Relaxed structures: I4/mcm Ta5Ge3(211) on Fm-3m Cu(100)

1 cell of Ta5Ge3(211) on 12 of Cu(100), with [1-1-1] along [011]; the film is strained by +0.2% and −0.9% in the plane and +0.5% along its normal. The learned potential PET-MAD placed the film on the substrate, for up to three pairs of terminations. DFT then relaxed up to 6 Å on each side of the interface, with the rest of the substrate held and the rest of the film rigid, and the same atoms of each slab alone.

The interface (84 Cu, 24 Ge and 40 Ta atoms), relaxed in r2SCAN+rVV10:
148
Lattice="-7.5718 0 0 -2.5239 -10.0957 0 0 0 38.4" pbc="T T F"
Cu -7.572 -7.573 6.829
Cu -5.048 -7.573 6.829
Cu -2.524 -7.573 6.829
Cu -7.572 -5.049 6.829
Cu -5.048 -5.049 6.829
Cu -2.524 -5.049 6.829
Cu -7.572 -2.525 6.829
Cu -5.048 -2.525 6.829
Cu -2.524 -2.525 6.829
Cu -5.048 -0.001 6.829
Cu -2.524 -0.001 6.829
Cu 0 -0.001 6.829
Cu -8.834 -8.835 8.546
Cu -6.311 -8.835 8.546
Cu -3.787 -8.835 8.546
Cu -8.834 -6.311 8.546
Cu -6.311 -6.311 8.546
Cu -3.787 -6.311 8.546
Cu -6.311 -3.787 8.546
Cu -3.787 -3.787 8.546
Cu -1.263 -3.787 8.546
Cu -6.311 -1.263 8.546
Cu -3.787 -1.263 8.546
Cu -1.263 -1.263 8.546
Cu -7.571 -7.571 10.324
Cu -5.047 -7.571 10.324
Cu -2.523 -7.571 10.324
Cu -7.571 -5.047 10.324
Cu -5.047 -5.047 10.324
Cu -2.523 -5.047 10.324
Cu -7.571 -2.523 10.324
Cu -5.047 -2.523 10.324
Cu -2.523 -2.523 10.324
Cu -5.047 0.001 10.324
Cu -2.523 0.001 10.324
Cu 0.001 0.001 10.324
Cu -8.834 -8.834 12.078
Cu -6.31 -8.834 12.078
Cu -3.786 -8.834 12.078
Cu -8.834 -6.31 12.078
Cu -6.31 -6.31 12.078
Cu -3.786 -6.31 12.078
Cu -6.31 -3.786 12.078
Cu -3.786 -3.786 12.078
Cu -1.262 -3.786 12.078
Cu -6.31 -1.262 12.078
Cu -3.786 -1.262 12.078
Cu -1.262 -1.262 12.078
Cu -7.583 -7.572 13.826
Cu -5.037 -7.572 13.884
Cu -2.536 -7.573 13.855
Cu -5.04 -5.058 13.851
Cu -7.593 -5.049 13.855
Cu -2.523 -5.049 13.851
Cu -7.576 -2.496 13.883
Cu -5.044 -2.518 13.876
Cu -2.511 -2.511 13.867
Cu -5.041 -0.011 13.858
Cu -2.507 -0.003 13.888
Cu -0.003 -0.002 13.878
Cu -8.82 -8.811 15.618
Cu -6.351 -8.83 15.634
Cu -6.355 -6.33 15.58
Cu -6.304 -3.798 15.588
Cu -3.752 -3.786 15.637
Cu -1.279 -3.799 15.633
Cu -3.756 -8.793 15.673
Cu -8.89 -6.351 15.661
Cu -3.749 -6.281 15.679
Cu -3.767 -1.277 15.657
Cu -6.297 -1.232 15.688
Cu -1.238 -1.226 15.765
Cu -5.052 -7.556 17.305
Cu -5.073 -4.988 17.317
Cu -7.534 -2.672 17.333
Cu -5.12 -10.023 17.423
Cu -7.643 -5.157 17.37
Cu -7.494 -10.089 17.46
Cu -9.985 -9.726 17.516
Cu -7.771 -7.676 17.521
Cu -2.458 -4.953 17.549
Cu -4.947 -2.611 17.454
Cu -2.562 -2.559 17.541
Cu -2.618 -7.372 17.935
Ge -6.268 -6.436 18.966
Ge -6.165 -1.342 18.995
Ta -1.157 -1.153 19.104
Ta -3.881 -5.481 19.575
Ta -6.785 -3.936 19.558
Ta -4.582 -8.62 19.683
Ta -8.755 -6.226 20.052
Ta -3.878 -0.802 20.202
Ta -9.501 -9.309 20.361
Ge -7.073 -8.308 20.514
Ta -1.932 -3.245 20.512
Ge -4.67 -3.509 21.062
Ta -6.814 -1.961 21.538
Ge -3.281 -7.411 21.614
Ta -5.712 -6.254 21.643
Ge -1.626 -0.772 21.668
Ge -7.786 -4.659 22.093
Ge -7.865 -9.97 22.364
Ta -2.839 -4.879 22.378
Ta -5.489 -8.874 22.789
Ta -8.455 -7.399 22.799
Ta -3.791 -1.953 22.998
Ta -2.741 -9.58 23.504
Ta -5.659 -4.17 23.693
Ta -1.091 -2.676 23.719
Ta -3.696 -6.615 24.101
Ge -6.214 -1.569 24.119
Ge -6.361 -6.918 24.392
Ta -8.485 -5.379 24.884
Ge -3.28 -4.12 24.949
Ta -7.339 -9.585 25.023
Ge -2.449 -0.753 24.966
Ge -9.466 -8.047 25.52
Ta -4.557 -8.33 25.81
Ge -7.083 -3.288 25.805
Ta -4.649 -2.215 26.217
Ta -7.653 -0.696 26.22
Ta -5.493 -5.386 26.406
Ta -1.953 -2.901 26.889
Ta -7.328 -7.601 27.074
Ta -2.8 -6.101 27.103
Ta -5.44 -10.063 27.519
Ge -7.955 -5.009 27.475
Ge -5.565 -0.268 27.842
Ta -2.637 -8.834 28.332
Ge -4.985 -7.581 28.39
Ge -4.157 -4.23 28.38
Ta -6.552 -2.902 28.433
Ge -1.08 -1.334 28.884
Ge -8.788 -6.821 29.148
Ta -3.759 -1.767 29.218
Ta -6.362 -5.59 29.525
Ta -1.726 -4.17 29.638
Ta -7.213 -8.839 29.86
Ta -3.553 -6.332 30.286
Ta -4.486 -9.518 30.501
Ta -6.56 -0.925 30.526
Ta -4.476 -3.584 30.946
Ge -9.638 -8.466 31.233
Ge -7.142 -3.535 31.247
Ta -1.861 -2.107 31.402
Ta -8.127 -6.087 31.498
Ge -5.765 -7.307 31.594
Ge -4.123 -0.804 31.692

The strained slab of I4/mcm Ta5Ge3(211) alone (24 Ge and 40 Ta atoms), relaxed in r2SCAN+rVV10:
64
Lattice="-7.5718 0 0 -2.5239 -10.0957 0 0 0 25.92" pbc="T T F"
Ge -6.209 -6.426 6.504
Ge -6.165 -1.389 6.543
Ta -1.196 -1.109 6.776
Ta -6.882 -3.958 7.28
Ta -3.874 -5.565 7.365
Ta -4.639 -8.635 7.513
Ta -8.696 -6.163 7.92
Ta -3.974 -0.806 7.946
Ge -7.158 -8.301 8.013
Ta -9.547 -9.44 8.114
Ta -1.898 -3.196 8.289
Ge -4.691 -3.495 8.699
Ta -6.847 -1.978 9.249
Ge -3.255 -7.41 9.335
Ta -5.715 -6.236 9.332
Ge -1.66 -0.745 9.339
Ge -7.794 -4.637 9.879
Ge -7.879 -9.966 10.084
Ta -2.877 -4.865 10.092
Ta -5.524 -8.843 10.459
Ta -8.444 -7.413 10.519
Ta -3.811 -1.962 10.707
Ta -2.766 -9.585 11.219
Ta -5.664 -4.166 11.42
Ta -1.114 -2.659 11.453
Ta -3.715 -6.612 11.82
Ge -6.23 -1.567 11.829
Ge -6.38 -6.914 12.113
Ta -8.504 -5.375 12.605
Ta -7.359 -9.581 12.744
Ge -3.3 -4.116 12.67
Ge -2.469 -0.749 12.687
Ge -9.486 -8.043 13.241
Ta -4.577 -8.326 13.531
Ge -7.103 -3.284 13.526
Ta -4.669 -2.211 13.938
Ta -7.673 -0.692 13.941
Ta -5.513 -5.382 14.127
Ta -1.973 -2.897 14.611
Ta -7.348 -7.597 14.795
Ta -2.82 -6.097 14.824
Ta -5.46 -10.059 15.24
Ge -7.974 -5.005 15.196
Ge -5.585 -0.264 15.563
Ta -2.657 -8.829 16.053
Ge -5.005 -7.577 16.111
Ge -4.176 -4.225 16.101
Ta -6.572 -2.898 16.154
Ge -1.1 -1.33 16.605
Ge -8.807 -6.817 16.87
Ta -3.779 -1.763 16.939
Ta -6.382 -5.586 17.246
Ta -1.746 -4.166 17.359
Ta -7.233 -8.835 17.581
Ta -3.573 -6.327 18.007
Ta -4.505 -9.514 18.223
Ta -6.58 -0.921 18.247
Ta -4.496 -3.58 18.667
Ge -9.658 -8.462 18.954
Ge -7.162 -3.531 18.968
Ta -1.881 -2.103 19.123
Ta -8.146 -6.083 19.219
Ge -5.785 -7.303 19.316
Ge -4.143 -0.8 19.414

The interface (84 Cu, 24 Ge and 40 Ta atoms), relaxed in r2SCAN+rVV10:
148
Lattice="-7.5718 0 0 -2.5239 -10.0957 0 0 0 38.4" pbc="T T F"
Cu -7.572 -7.573 6.645
Cu -5.048 -7.573 6.645
Cu -2.524 -7.573 6.645
Cu -7.572 -5.049 6.645
Cu -5.048 -5.049 6.645
Cu -2.524 -5.049 6.645
Cu -7.572 -2.525 6.645
Cu -5.048 -2.525 6.645
Cu -2.524 -2.525 6.645
Cu -5.048 -0.001 6.645
Cu -2.524 -0.001 6.645
Cu 0 -0.001 6.645
Cu -8.834 -8.835 8.363
Cu -6.311 -8.835 8.363
Cu -3.787 -8.835 8.363
Cu -8.834 -6.311 8.363
Cu -6.311 -6.311 8.363
Cu -3.787 -6.311 8.363
Cu -6.311 -3.787 8.363
Cu -3.787 -3.787 8.363
Cu -1.263 -3.787 8.363
Cu -6.311 -1.263 8.363
Cu -3.787 -1.263 8.363
Cu -1.263 -1.263 8.363
Cu -7.571 -7.571 10.141
Cu -5.047 -7.571 10.141
Cu -2.523 -7.571 10.141
Cu -7.571 -5.047 10.141
Cu -5.047 -5.047 10.141
Cu -2.523 -5.047 10.141
Cu -7.571 -2.523 10.141
Cu -5.047 -2.523 10.141
Cu -2.523 -2.523 10.141
Cu -5.047 0.001 10.141
Cu -2.523 0.001 10.141
Cu 0.001 0.001 10.141
Cu -8.834 -8.834 11.895
Cu -6.31 -8.834 11.895
Cu -3.786 -8.834 11.895
Cu -8.834 -6.31 11.895
Cu -6.31 -6.31 11.895
Cu -3.786 -6.31 11.895
Cu -6.31 -3.786 11.895
Cu -3.786 -3.786 11.895
Cu -1.262 -3.786 11.895
Cu -6.31 -1.262 11.895
Cu -3.786 -1.262 11.895
Cu -1.262 -1.262 11.895
Cu -7.592 -7.621 13.649
Cu -5.068 -7.585 13.637
Cu -2.526 -7.596 13.666
Cu -7.584 -5.042 13.694
Cu -5.06 -5.024 13.695
Cu -2.504 -5.03 13.711
Cu -7.568 -2.466 13.652
Cu -5.029 -2.488 13.667
Cu -2.497 -2.49 13.689
Cu -7.573 -0.016 13.689
Cu -5.052 -0.016 13.682
Cu -2.537 -0.019 13.684
Cu -3.856 -8.85 15.4
Cu -8.82 -6.415 15.423
Cu -6.361 -6.4 15.373
Cu -3.794 -6.36 15.39
Cu -6.364 -3.664 15.391
Cu -3.756 -3.669 15.405
Cu -8.879 -8.928 15.502
Cu -6.336 -8.872 15.486
Cu -1.173 -3.649 15.477
Cu -6.268 -1.246 15.56
Cu -3.744 -1.221 15.56
Cu -1.203 -1.204 15.569
Cu -5.122 -4.99 16.83
Cu -2.43 -4.957 16.926
Cu -2.731 -7.757 17.156
Cu -7.492 -5.138 17.186
Cu -4.829 -10.005 17.339
Cu -7.623 -7.763 17.27
Cu -5.164 -7.414 17.318
Cu -4.992 -2.565 17.343
Cu -2.541 -2.442 17.409
Cu -5.047 -0.133 17.41
Cu -7.513 -2.288 17.473
Cu -9.955 -10.025 18.179
Ge -9.064 -6.525 18.673
Ta -3.894 -5.421 18.881
Ge -6.182 -9.01 19.032
Ge -6.109 -3.902 19.032
Ta -1.202 -3.801 19.208
Ta -3.747 -8.085 19.67
Ta -6.635 -6.507 19.666
Ta -1.966 -1.054 19.754
Ta -8.607 -8.75 20.307
Ta -6.881 -1.786 20.468
Ta -3.876 -3.275 20.57
Ge -4.456 -0.724 20.674
Ta -1.942 -5.631 21.025
Ge -4.609 -6.162 21.361
Ta -6.736 -4.483 21.689
Ge -3.223 -10.009 21.797
Ta -5.633 -8.791 21.807
Ge -1.509 -3.157 21.797
Ge -7.685 -7.174 22.29
Ta -2.735 -7.487 22.638
Ge -5.328 -2.382 22.606
Ta -8.392 -9.913 23.002
Ta -2.922 -1.312 23.004
Ta -3.744 -4.476 23.245
Ta -7.737 -2.032 23.731
Ta -5.602 -6.736 23.918
Ta -8.578 -5.21 23.921
Ta -3.645 -9.18 24.314
Ge -6.166 -4.127 24.322
Ge -6.308 -9.465 24.611
Ta -8.432 -7.926 25.103
Ge -3.228 -6.667 25.168
Ge -2.397 -3.3 25.186
Ta -4.763 -2.037 25.242
Ge -6.89 -0.498 25.74
Ge -7.03 -5.835 26.024
Ta -1.98 -0.782 26.029
Ta -4.597 -4.762 26.436
Ta -7.6 -3.243 26.439
Ta -5.46 -7.947 26.626
Ta -1.89 -5.462 27.097
Ta -2.706 -8.666 27.384
Ta -4.837 -0.04 27.355
Ge -7.901 -7.584 27.735
Ta -2.867 -2.515 27.715
Ge -5.514 -2.809 28.028
Ta -7.561 -1.184 28.54
Ge -4.1 -6.76 28.55
Ta -6.471 -5.443 28.614
Ge -2.462 -0.049 28.624
Ge -1.007 -3.879 29.048
Ta -3.708 -4.295 29.41
Ta -6.262 -8.066 29.776
Ta -1.71 -6.65 29.812
Ge -8.621 -9.248 29.858
Ta -4.622 -1.312 30.008
Ta -3.556 -8.84 30.396
Ta -1.918 -2.005 30.634
Ta -6.504 -3.41 30.683
Ta -4.459 -6.129 31.124
Ge -7.091 -6.013 31.338
Ge -7.18 -0.91 31.359
Ta -1.825 -4.61 31.594
Ge -4.067 -3.235 31.865

The strained slab of I4/mcm Ta5Ge3(211) alone (24 Ge and 40 Ta atoms), relaxed in r2SCAN+rVV10:
64
Lattice="-7.5718 0 0 -2.5239 -10.0957 0 0 0 26.88" pbc="T T F"
Ge -9.174 -6.737 6.734
Ta -3.831 -5.363 6.999
Ge -6.032 -9.022 7.266
Ge -6.095 -3.956 7.254
Ta -1.15 -3.824 7.509
Ta -6.776 -6.54 7.911
Ta -3.728 -7.97 7.986
Ta -2.098 -1.124 8.242
Ta -8.591 -8.666 8.633
Ta -3.92 -3.328 8.794
Ta -6.974 -1.949 8.836
Ge -4.6 -0.718 8.797
Ta -1.957 -5.661 9.192
Ge -4.646 -6.097 9.545
Ge -3.185 -9.93 10
Ta -6.775 -4.525 9.983
Ta -5.66 -8.786 10.088
Ge -1.575 -3.24 10.101
Ge -7.716 -7.147 10.589
Ta -2.782 -7.442 10.89
Ge -5.324 -2.394 10.874
Ta -2.94 -1.28 11.199
Ta -8.397 -9.92 11.278
Ta -3.758 -4.512 11.507
Ta -7.752 -2.034 11.98
Ta -5.62 -6.736 12.191
Ta -8.621 -5.206 12.207
Ta -3.667 -9.18 12.578
Ge -6.188 -4.127 12.586
Ge -6.33 -9.465 12.875
Ta -8.454 -7.926 13.367
Ge -3.251 -6.667 13.432
Ge -2.419 -3.3 13.45
Ta -4.785 -2.036 13.506
Ge -6.912 -0.498 14.004
Ge -7.053 -5.835 14.288
Ta -2.003 -0.781 14.293
Ta -4.619 -4.762 14.7
Ta -7.623 -3.243 14.703
Ta -5.482 -7.947 14.89
Ta -1.913 -5.462 15.361
Ta -2.729 -8.666 15.648
Ta -4.86 -0.04 15.619
Ge -7.923 -7.584 15.999
Ta -2.89 -2.515 15.978
Ge -5.537 -2.808 16.292
Ge -4.123 -6.76 16.814
Ta -7.583 -1.183 16.804
Ta -6.494 -5.443 16.878
Ge -2.485 -0.048 16.888
Ge -1.03 -3.879 17.312
Ta -3.73 -4.295 17.674
Ta -6.285 -8.065 18.04
Ge -8.644 -9.248 18.122
Ta -1.733 -6.649 18.076
Ta -4.644 -1.312 18.272
Ta -3.579 -8.839 18.66
Ta -6.526 -3.41 18.947
Ta -1.94 -2.005 18.898
Ta -4.481 -6.128 19.388
Ge -7.113 -6.013 19.602
Ge -7.202 -0.909 19.623
Ta -1.848 -4.61 19.858
Ge -4.09 -3.235 20.129

The interface (84 Cu, 24 Ge and 40 Ta atoms), relaxed in r2SCAN+rVV10:
148
Lattice="-7.5718 0 0 -2.5239 -10.0957 0 0 0 38.4" pbc="T T F"
Cu -7.572 -7.573 6.661
Cu -5.048 -7.573 6.661
Cu -2.524 -7.573 6.661
Cu -7.572 -5.049 6.661
Cu -5.048 -5.049 6.661
Cu -2.524 -5.049 6.661
Cu -7.572 -2.525 6.661
Cu -5.048 -2.525 6.661
Cu -2.524 -2.525 6.661
Cu -5.048 -0.001 6.661
Cu -2.524 -0.001 6.661
Cu 0 -0.001 6.661
Cu -8.834 -8.835 8.379
Cu -6.311 -8.835 8.379
Cu -3.787 -8.835 8.379
Cu -8.834 -6.311 8.379
Cu -6.311 -6.311 8.379
Cu -3.787 -6.311 8.379
Cu -6.311 -3.787 8.379
Cu -3.787 -3.787 8.379
Cu -1.263 -3.787 8.379
Cu -6.311 -1.263 8.379
Cu -3.787 -1.263 8.379
Cu -1.263 -1.263 8.379
Cu -7.571 -7.571 10.157
Cu -5.047 -7.571 10.157
Cu -2.523 -7.571 10.157
Cu -7.571 -5.047 10.157
Cu -5.047 -5.047 10.157
Cu -2.523 -5.047 10.157
Cu -7.571 -2.523 10.157
Cu -5.047 -2.523 10.157
Cu -2.523 -2.523 10.157
Cu -5.047 0.001 10.157
Cu -2.523 0.001 10.157
Cu 0.001 0.001 10.157
Cu -8.834 -8.834 11.911
Cu -6.31 -8.834 11.911
Cu -3.786 -8.834 11.911
Cu -8.834 -6.31 11.911
Cu -6.31 -6.31 11.911
Cu -3.786 -6.31 11.911
Cu -6.31 -3.786 11.911
Cu -3.786 -3.786 11.911
Cu -1.262 -3.786 11.911
Cu -6.31 -1.262 11.911
Cu -3.786 -1.262 11.911
Cu -1.262 -1.262 11.911
Cu -2.527 -10.079 13.676
Cu -7.545 -7.591 13.669
Cu -4.994 -7.582 13.691
Cu -2.465 -7.557 13.707
Cu -5.04 -5.051 13.711
Cu -7.583 -5.032 13.664
Cu -2.526 -5.039 13.7
Cu -7.628 -2.513 13.724
Cu -5.087 -2.536 13.719
Cu -2.576 -2.529 13.703
Cu -5.031 -0.017 13.676
Cu -2.531 -0.002 13.676
Cu -6.311 -6.377 15.387
Cu -6.373 -1.193 15.446
Cu -6.231 -8.899 15.487
Cu -8.715 -8.821 15.457
Cu -3.705 -8.843 15.479
Cu -3.668 -6.309 15.471
Cu -8.705 -6.221 15.515
Cu -6.425 -3.825 15.465
Cu -1.38 -3.795 15.518
Cu -3.834 -1.283 15.52
Cu -1.398 -1.19 15.483
Cu -3.834 -3.798 15.555
Cu -4.977 -7.624 17.136
Cu -2.288 -7.497 17.132
Cu -5.095 -5.207 17.06
Cu -7.822 -2.424 17.104
Cu -5.3 -2.494 17.176
Cu -10.075 -10.056 17.271
Cu -4.888 -0.015 17.318
Cu -7.385 -7.547 17.357
Cu -2.698 -2.57 17.368
Cu -7.547 -4.911 17.469
Cu -4.919 -10.052 17.576
Cu -2.459 -5.073 17.607
Ge -8.746 -9.11 19.004
Ta -4.428 -3.952 19.085
Ta -3.566 -7.891 19.219
Ge -6.9 -2.65 19.159
Ge -5.812 -6.326 19.319
Ge -3.257 -1.453 19.439
Ta -8.501 -6.345 19.563
Ta -6.246 -9.006 19.927
Ta -0.797 -0.517 20.076
Ta -1.676 -3.636 20.174
Ta -5.589 -1.117 20.835
Ta -3.569 -5.822 21.054
Ta -6.494 -4.372 21.091
Ta -9.106 -8.203 21.397
Ge -4.048 -3.178 21.476
Ge -4.216 -8.675 21.729
Ta -6.325 -7.042 22.133
Ge -8.703 -5.735 22.221
Ge -7.898 -2.434 22.25
Ta -2.645 -1.143 22.283
Ge -7.282 -9.695 22.806
Ta -9.921 -10.006 23.084
Ge -4.916 -4.952 23.151
Ta -2.496 -3.875 23.504
Ta -5.54 -2.367 23.555
Ta -3.331 -7.054 23.704
Ta -7.35 -4.58 24.204
Ta -5.194 -9.271 24.389
Ta -8.197 -7.752 24.394
Ge -5.763 -6.679 24.803
Ta -0.719 -1.636 24.796
Ge -3.382 -1.922 25.093
Ge -2.826 -9.219 25.65
Ta -5.506 -0.383 25.585
Ge -1.994 -5.852 25.667
Ta -4.361 -4.589 25.724
Ge -6.487 -3.051 26.221
Ge -6.628 -8.387 26.506
Ta -1.578 -3.334 26.511
Ta -4.178 -7.315 26.891
Ta -7.209 -5.791 26.927
Ta -2.544 -0.388 27.108
Ta -9.051 -7.992 27.605
Ta -4.447 -2.583 27.846
Ta -7.373 -1.103 27.821
Ta -2.442 -5.084 28.227
Ge -5.021 -0.04 28.258
Ge -5.097 -5.38 28.49
Ge -3.647 -9.233 28.972
Ta -7.119 -3.688 29.038
Ge -2.027 -2.54 28.975
Ta -6.038 -7.987 29.073
Ge -8.185 -6.462 29.634
Ta -3.362 -6.79 30.025
Ta -3.276 -0.539 30.18
Ta -8.898 -9.175 30.362
Ta -4.151 -3.806 30.393
Ge -5.578 -1.632 30.576
Ta -0.548 -1.385 30.79
Ta -1.391 -4.328 30.925
Ta -5.941 -6.051 31.088
Ta -4.104 -8.846 31.52
Ge -6.693 -8.576 31.77
Ge -6.616 -3.571 31.843

The strained slab of I4/mcm Ta5Ge3(211) alone (24 Ge and 40 Ta atoms), relaxed in r2SCAN+rVV10:
64
Lattice="-7.5718 0 0 -2.5239 -10.0957 0 0 0 26.88" pbc="T T F"
Ge -8.704 -9.184 6.959
Ge -7.11 -2.723 7.042
Ta -4.787 -3.941 7.169
Ta -3.385 -7.913 7.269
Ge -5.711 -6.5 7.434
Ge -3.266 -1.568 7.448
Ta -8.358 -6.31 7.726
Ta -6.324 -9.134 8.183
Ta -0.836 -0.48 8.151
Ta -1.715 -3.618 8.408
Ta -5.661 -1.183 8.808
Ta -3.543 -5.839 9.032
Ta -6.533 -4.421 9.165
Ta -9.11 -8.211 9.423
Ge -4.098 -3.195 9.5
Ge -4.216 -8.643 9.778
Ta -6.342 -7.085 10.244
Ge -8.736 -5.787 10.339
Ge -7.882 -2.425 10.319
Ta -2.671 -1.175 10.313
Ge -7.322 -9.751 10.847
Ta -9.959 -10.003 11.141
Ge -4.912 -4.987 11.197
Ta -2.509 -3.885 11.557
Ta -5.54 -2.397 11.609
Ta -3.341 -7.081 11.778
Ta -7.366 -4.597 12.266
Ta -5.21 -9.287 12.451
Ta -8.213 -7.768 12.455
Ge -5.779 -6.696 12.865
Ta -0.734 -1.653 12.857
Ge -3.397 -1.938 13.154
Ta -5.522 -0.399 13.647
Ge -2.841 -9.236 13.712
Ge -2.01 -5.869 13.729
Ta -4.376 -4.605 13.786
Ge -6.503 -3.067 14.283
Ge -6.644 -8.404 14.567
Ta -1.594 -3.35 14.573
Ta -4.194 -7.332 14.953
Ta -7.225 -5.807 14.989
Ta -2.56 -0.404 15.17
Ta -9.067 -8.008 15.667
Ta -4.462 -2.599 15.907
Ta -7.389 -1.12 15.883
Ta -2.458 -5.101 16.289
Ge -5.037 -0.057 16.32
Ge -5.113 -5.396 16.551
Ge -3.663 -9.249 17.033
Ge -2.042 -2.557 17.037
Ta -6.054 -8.003 17.135
Ta -7.134 -3.705 17.099
Ge -8.201 -6.478 17.696
Ta -3.378 -6.807 18.086
Ta -3.291 -0.555 18.241
Ta -8.913 -9.191 18.424
Ta -4.167 -3.823 18.455
Ge -5.593 -1.648 18.638
Ta -0.564 -1.402 18.852
Ta -1.407 -4.345 18.987
Ta -5.957 -6.068 19.15
Ta -4.119 -8.862 19.582
Ge -6.709 -8.592 19.831
Ge -6.632 -3.588 19.905
